Relaxed structures: Rb2TeAt6

Films of Rb2TeAt6 with (101) faces were cut to different thicknesses. Each has the bulk's composition, and bare surfaces. Indices refer to the conventional cell of the ordered crystal (I4/m). The in-plane lattice was held at the bulk's, and all atoms relaxed.

The (101) surface of Rb2TeAt6 (I4/m), 6.7 Å film, relaxed in HSE06:
9
Lattice="8.6366 -0.0772 0 -3.9185 7.3116 0 0 0 17.3227" pbc="T T F"
At 1.57 2.889 6.805
At 5.831 3.549 6.903
At 0.319 6.875 6.961
Rb 4.118 7.009 7.514
Te 3.836 2.056 8.661
Rb -0.365 4.415 9.808
At 1.841 0.563 10.419
At 3.434 4.548 10.362
At 6.102 1.222 10.517

The (101) surface of Rb2TeAt6 (I4/m), 6.7 Å film, relaxed in PBEsol:
9
Lattice="8.4428 0.0003 0 -3.7675 7.0298 0 0 0 17.3227" pbc="T T F"
At 1.573 2.859 6.728
At 5.871 3.426 6.961
At 0.384 6.487 7.061
Rb 4.096 6.867 7.425
Te 3.768 2.019 8.661
Rb -0.328 4.202 9.898
At 3.384 4.582 10.262
At 1.664 0.613 10.362
At 5.962 1.179 10.595

The (101) surface of Rb2TeAt6 (I4/m), 6.7 Å film, relaxed in r2SCAN:
9
Lattice="8.6248 -0.0484 0 -3.8893 7.257 0 0 0 17.3227" pbc="T T F"
At 1.573 2.896 6.766
At 5.89 3.535 6.908
At 0.345 6.775 6.983
Rb 4.135 7.009 7.479
Te 3.837 2.057 8.661
Rb -0.349 4.362 9.844
At 3.441 4.595 10.34
At 1.785 0.578 10.414
At 6.101 1.217 10.557

The (101) surface of Rb2TeAt6 (I4/m), 13.5 Å film, relaxed in HSE06:
18
Lattice="8.6366 -0.0772 0 -3.9185 7.3116 0 0 0 24.0564" pbc="T T F"
At 1.509 2.821 6.591
At 5.832 3.386 6.899
At 0.168 6.682 7.019
Rb 3.965 7.027 7.396
Te 3.694 1.97 8.515
Rb -0.583 4.383 10.231
At 3.275 4.514 10.166
At 1.621 0.611 10.316
At 5.829 1.152 10.541
At 5.678 5.015 13.516
At 1.25 5.633 13.74
Rb 3.453 1.861 13.825
At -0.404 1.73 13.891
Te -0.823 4.274 15.542
Rb 3.624 6.452 16.661
At -1.216 6.874 17.038
At 5.675 2.782 17.158
At 1.362 3.424 17.465

The (101) surface of Rb2TeAt6 (I4/m), 13.5 Å film, relaxed in PBEsol:
18
Lattice="8.4428 0.0003 0 -3.7675 7.0298 0 0 0 24.0564" pbc="T T F"
At 1.647 2.843 6.585
At 6.024 3.311 7.097
At 0.416 6.34 7.239
Rb 4.159 6.858 7.379
Te 3.769 1.966 8.628
At 3.322 4.588 10.198
Rb -0.434 4.222 10.327
At 1.592 0.699 10.374
At 5.773 1.201 10.771
At 5.531 4.857 13.285
Rb 3.294 1.836 13.73
At 1.268 5.358 13.683
At -0.461 1.469 13.858
Te -0.908 4.092 15.428
Rb 3.377 6.23 16.677
At -1.323 6.747 16.818
At 5.279 2.747 16.959
At 1.214 3.215 17.472

The (101) surface of Rb2TeAt6 (I4/m), 13.5 Å film, relaxed in r2SCAN:
18
Lattice="8.6248 -0.0484 0 -3.8893 7.257 0 0 0 24.0564" pbc="T T F"
At 1.533 2.83 6.561
At 5.914 3.398 6.93
At 0.237 6.594 7.056
Rb 4.027 7.016 7.382
Te 3.724 1.978 8.528
At 3.288 4.563 10.169
At 1.613 0.627 10.336
Rb -0.545 4.348 10.255
At 5.848 1.177 10.602
At 5.664 4.993 13.454
At 1.274 5.591 13.72
Rb 3.432 1.87 13.801
At -0.401 1.656 13.887
Te -0.837 4.24 15.528
Rb 3.596 6.41 16.674
At -1.239 6.881 17
At 5.598 2.772 17.126
At 1.354 3.388 17.495

The (101) surface of Rb2TeAt6 (I4/m), 20.2 Å film, relaxed in HSE06:
27
Lattice="8.6366 -0.0772 0 -3.9185 7.3116 0 0 0 30.79" pbc="T T F"
At 1.429 2.803 6.485
At 5.756 3.34 6.773
At 0.069 6.656 6.895
Rb 3.876 7.003 7.266
Te 3.614 1.945 8.401
At 3.209 4.498 10.036
Rb -0.647 4.365 10.089
At 1.533 0.604 10.205
At 5.753 1.104 10.421
At 5.664 4.924 13.257
Rb 3.382 1.755 13.648
At 1.283 5.426 13.755
At -0.55 1.53 13.971
Te -0.965 4.189 15.395
At -1.381 6.848 16.819
At 5.424 2.874 17.035
Rb 3.325 6.545 17.143
At 1.043 3.376 17.533
At 0.954 7.196 20.369
At 0.456 0.462 20.585
Rb -1.283 4.013 20.701
At 3.497 3.802 20.754
Te 3.092 6.355 22.389
Rb 2.831 1.298 23.524
At 6.637 1.644 23.895
At 0.951 4.96 24.017
At 5.277 5.497 24.305

The (101) surface of Rb2TeAt6 (I4/m), 20.2 Å film, relaxed in PBEsol:
27
Lattice="8.4428 0.0003 0 -3.7675 7.0298 0 0 0 30.79" pbc="T T F"
At 1.711 2.833 6.558
At 6.073 3.307 7.122
At 0.446 6.337 7.245
Rb 4.203 6.864 7.35
Te 3.799 1.971 8.632
At 3.326 4.604 10.156
Rb -0.411 4.241 10.35
At 1.6 0.72 10.368
At 5.791 1.191 10.789
At 5.544 4.858 13.231
Rb 3.335 1.789 13.72
At 1.359 5.27 13.772
At -0.472 1.365 13.972
Te -0.907 4.038 15.395
At -1.342 6.711 16.818
At 5.27 2.806 17.018
Rb 3.293 6.287 17.07
At 1.084 3.219 17.56
At 0.837 6.886 20.001
At 0.353 0.326 20.422
Rb -1.403 3.835 20.44
At 3.302 3.473 20.634
Te 2.83 6.106 22.158
Rb 2.425 1.212 23.44
At 6.182 1.74 23.545
At 0.555 4.77 23.668
At 4.918 5.244 24.233

The (101) surface of Rb2TeAt6 (I4/m), 20.2 Å film, relaxed in r2SCAN:
27
Lattice="8.6248 -0.0484 0 -3.8893 7.257 0 0 0 30.79" pbc="T T F"
At 1.609 2.83 6.393
At 5.979 3.367 6.853
At 0.26 6.582 6.976
Rb 4.063 7.041 7.235
Te 3.748 1.983 8.424
At 3.296 4.595 10.012
At 1.586 0.679 10.22
Rb -0.531 4.354 10.172
At 5.833 1.161 10.533
At 5.654 4.929 13.233
Rb 3.389 1.797 13.658
At 1.32 5.414 13.739
At -0.516 1.477 13.965
Te -0.95 4.162 15.395
At -1.384 6.846 16.825
At 5.404 2.861 17.051
Rb 3.335 6.477 17.132
At 1.07 3.345 17.557
At 0.891 7.114 20.257
At 0.403 0.387 20.57
Rb -1.369 3.969 20.618
At 3.429 3.68 20.778
Te 2.977 6.292 22.366
Rb 2.662 1.233 23.555
At 6.465 1.693 23.815
At 0.746 4.908 23.937
At 5.116 5.445 24.397
